Relaxed surfaces of Co21Ga2B6 (Fm-3m)

Miller indices refer to the conventional cell with roughly a = 10.5 Å. A slab's termination, or an adsorbate's site, needn't be the most stable one. Unless it was free, the lattice is the bulk crystal's, which may come from another functional.

A (111) slab (12 B, 42 Co and 4 Ga atoms, net moment 58.3 μB), relaxed in r2SCAN with the first 23 atoms held:
58
Lattice="7.3503 0 0 -3.6752 6.3656 0 0 0 25.1508" pbc="T T F"
Co 0 2.007 10.72
Co -1.937 5.362 10.72
Co 1.937 5.362 10.72
Co 3.675 0.677 10.968
Co 2.424 2.844 10.968
Co 4.927 2.844 10.968
B 1.633 0.943 11.344
B 5.718 0.943 11.344
B 3.675 4.48 11.344
Ga 0 4.244 11.511
Co 0 0 12.139
Co -1.172 2.122 13.012
Co 1.172 2.122 13.012
Co 3.675 2.122 13.012
Co -2.424 4.289 13.012
Co 2.424 4.289 13.012
Co -1.251 6.32 13.012
Co 1.251 6.32 13.012
Co 0 4.244 13.884
Ga 0 0 14.512
B -1.633 3.301 14.679
B 1.633 3.301 14.679
B 0 6.129 14.679
Ga 3.675 2.122 6.655
Co 2.455 0.001 7.067
Co 4.895 0.001 7.067
Co -1.228 2.126 7.067
Co 1.228 2.126 7.067
Co -2.448 4.239 7.067
Co 0 4.244 7.138
Co 2.448 4.239 7.067
Co 0 0 7.814
B 0 1.909 8.676
B -2.022 5.411 8.676
B 2.022 5.411 8.676
Co -1.236 3.53 9.098
Co 1.236 3.53 9.098
Co 0 5.67 9.098
Co 1.85 1.068 9.246
Co 5.501 1.068 9.246
Co 3.675 4.23 9.246
Co 2.403 1.387 15.059
Co 4.948 1.387 15.059
Co 3.675 3.591 15.059
Co 0 2.219 15.292
Co -1.754 5.256 15.292
Co 1.754 5.256 15.292
Co -1.673 3.278 16.731
Co 1.673 3.278 16.731
Co 0 6.175 16.731
Co 1.263 0.729 16.993
Co 6.087 0.729 16.993
Co 3.675 4.907 16.993
Ga 3.675 2.122 17.23
B 0 2.294 17.317
B -1.688 5.219 17.317
B 1.688 5.219 17.317
Co 0 4.244 18.048

A (111) slab (12 B, 42 Co and 4 Ga atoms, net moment 55.7 μB), relaxed in r2SCAN with the first 19 atoms held:
58
Lattice="7.3503 0 0 -3.6752 6.3656 0 0 0 25.3949" pbc="T T F"
Co 0 2.007 11.593
Co -1.937 5.362 11.593
Co 1.937 5.362 11.593
Co 3.675 0.677 11.84
Co 2.424 2.844 11.84
Co 4.927 2.844 11.84
B 1.633 0.943 12.216
B 5.718 0.943 12.216
B 3.675 4.48 12.216
Ga 0 4.244 12.383
Co 0 0 13.012
Co -1.172 2.122 13.884
Co 1.172 2.122 13.884
Co 3.675 2.122 13.884
Co -2.424 4.289 13.884
Co 2.424 4.289 13.884
Co -1.251 6.32 13.884
Co 1.251 6.32 13.884
Co 0 4.244 14.756
Co 3.675 2.122 7.116
Co 2.474 0.052 7.915
Co 4.876 0.052 7.915
Co 1.282 2.117 7.915
Co 6.068 2.117 7.915
Co 2.483 4.197 7.915
Co 4.867 4.197 7.915
Co 0 4.244 7.978
Co 0 0 8.52
B 0 1.898 9.54
Ga 3.675 2.122 9.527
B -2.032 5.417 9.54
B 2.032 5.417 9.54
Co -1.253 3.52 9.93
Co 1.253 3.52 9.93
Co 0 5.691 9.93
Co 1.681 0.971 10.151
Co 5.669 0.971 10.151
Co 3.675 4.424 10.151
Ga 0 0 15.346
B -1.631 3.302 15.589
B 1.631 3.302 15.589
B 0 6.127 15.589
Co 2.404 1.388 15.937
Co 4.946 1.388 15.937
Co 3.675 3.59 15.937
Co 0 2.204 16.139
Co -1.766 5.263 16.139
Co 1.766 5.263 16.139
Co -1.561 3.343 17.632
Co 1.561 3.343 17.632
Co 0 6.046 17.632
Co 1.277 0.737 17.868
Co 6.074 0.737 17.868
Co 3.675 4.891 17.868
Ga 3.675 2.122 18.075
B 0 2.24 18.125
B -1.736 5.246 18.125
B 1.736 5.246 18.125

A (100) slab (12 B, 42 Co and 4 Ga atoms, net moment 58.5 μB), relaxed in r2SCAN with the first 29 atoms held:
58
Lattice="7.3503 0 0 0 7.3503 0 0 0 23.876" pbc="T T F"
Co 0 0 9.899
Co 2.503 0 9.899
Co 4.847 0 9.899
B 2.043 2.043 9.899
B 5.308 2.043 9.899
Co 0 2.503 9.899
Co 0 4.847 9.899
B 2.043 5.308 9.899
B 5.308 5.308 9.899
Co 3.675 1.937 11.128
Co 1.937 3.675 11.128
Co 5.413 3.675 11.128
Co 3.675 5.413 11.128
Co 1.251 1.251 11.668
Co 6.099 1.251 11.668
Co 1.251 6.099 11.668
Co 6.099 6.099 11.668
B 3.675 3.675 12.207
Ga 3.675 0 12.497
Ga 0 3.675 12.497
B 0 0 12.787
Co 2.424 2.424 13.326
Co 4.927 2.424 13.326
Co 2.424 4.927 13.326
Co 4.927 4.927 13.326
Co 1.738 0 13.867
Co 5.612 0 13.867
Co 0 1.738 13.867
Co 0 5.612 13.867
Ga 3.675 0 7.512
Ga 0 3.675 7.512
B 0 0 7.622
B 3.675 3.675 7.857
Co 1.324 1.324 8.104
Co 6.026 1.324 8.104
Co 1.324 6.026 8.104
Co 6.026 6.026 8.104
Co 3.675 1.956 8.686
Co 1.956 3.675 8.686
Co 5.395 3.675 8.686
Co 3.675 5.395 8.686
Co 3.675 1.184 15.134
B 1.611 1.611 15.065
B 5.74 1.611 15.065
Co 1.184 3.675 15.134
Co 3.675 3.675 15.118
Co 6.167 3.675 15.134
B 1.611 5.74 15.065
B 5.74 5.74 15.065
Co 3.675 6.167 15.134
Co 1.789 0 16.373
Co 5.562 0 16.373
Co 0 1.789 16.373
Co 0 5.562 16.373
Co 2.435 2.435 16.778
Co 4.916 2.435 16.778
Co 2.435 4.916 16.778
Co 4.916 4.916 16.778

A (110) slab (18 B, 63 Co and 6 Ga atoms, net moment 86.9 μB), relaxed in r2SCAN with the first 29 atoms held:
87
Lattice="7.3503 0 0 0 10.3949 0 0 0 23.8733" pbc="T T F"
Co 3.675 5.197 10.685
Co 1.251 1.77 10.764
Co 6.099 1.77 10.764
Co 1.251 8.625 10.764
Co 6.099 8.625 10.764
B 1.633 5.197 11.146
B 5.718 5.197 11.146
Co 0 3.969 11.251
Co 0 6.426 11.251
Co 3.675 1.229 11.45
Co 3.675 9.166 11.45
B 2.043 0 11.556
B 5.308 0 11.556
Co 2.424 3.428 11.937
Co 4.927 3.428 11.937
Co 2.424 6.967 11.937
Co 4.927 6.967 11.937
Co 0 0 12.016
Co 1.937 1.229 13.188
Co 5.413 1.229 13.188
B 3.675 2.309 13.188
Ga 0 2.599 13.188
Co 1.172 5.197 13.188
Co 3.675 5.197 13.188
Co 6.178 5.197 13.188
Ga 0 7.796 13.188
B 3.675 8.086 13.188
Co 1.937 9.166 13.188
Co 5.413 9.166 13.188
Co 0 0 7.232
Co 2.505 3.428 7.234
Co 4.845 3.428 7.234
Co 2.505 6.967 7.234
Co 4.845 6.967 7.234
B 2.08 0 7.502
B 5.27 0 7.502
Co 3.675 1.242 7.553
Co 3.675 9.153 7.553
Co 0 3.9 7.689
Co 0 6.495 7.689
B 1.571 5.197 7.784
B 5.779 5.197 7.784
Co 1.284 1.749 8.221
Co 6.066 1.749 8.221
Co 1.284 8.646 8.221
Co 6.066 8.646 8.221
Co 3.675 5.197 8.294
Co 0 0 9.537
Co 2.503 0 9.532
Co 4.847 0 9.532
B 0 2.83 9.502
Co 1.705 3.981 9.483
Co 5.645 3.981 9.483
Co 1.705 6.414 9.483
Co 5.645 6.414 9.483
B 0 7.565 9.502
Ga 3.675 2.6 9.577
Ga 3.675 7.795 9.577
Co 0 0 14.408
Co 2.43 3.432 14.441
Co 4.92 3.432 14.441
Co 2.43 6.963 14.441
Co 4.92 6.963 14.441
B 2.051 0 14.784
B 5.3 0 14.784
Co 3.675 1.22 14.886
Co 3.675 9.175 14.886
Co 0 3.992 15.12
Co 0 6.403 15.12
B 1.667 5.197 15.209
B 5.683 5.197 15.209
Co 1.295 1.768 15.737
Co 6.055 1.768 15.737
Co 1.295 8.627 15.737
Co 6.055 8.627 15.737
Co 3.675 5.197 15.873
Ga 3.675 2.677 16.709
Ga 3.675 7.718 16.709
Co 0 0 16.759
Co 2.484 0 16.757
Co 4.866 0 16.757
B 0 2.864 16.772
B 0 7.531 16.772
Co 1.642 4.001 16.879
Co 5.708 4.001 16.879
Co 1.642 6.394 16.879
Co 5.708 6.394 16.879
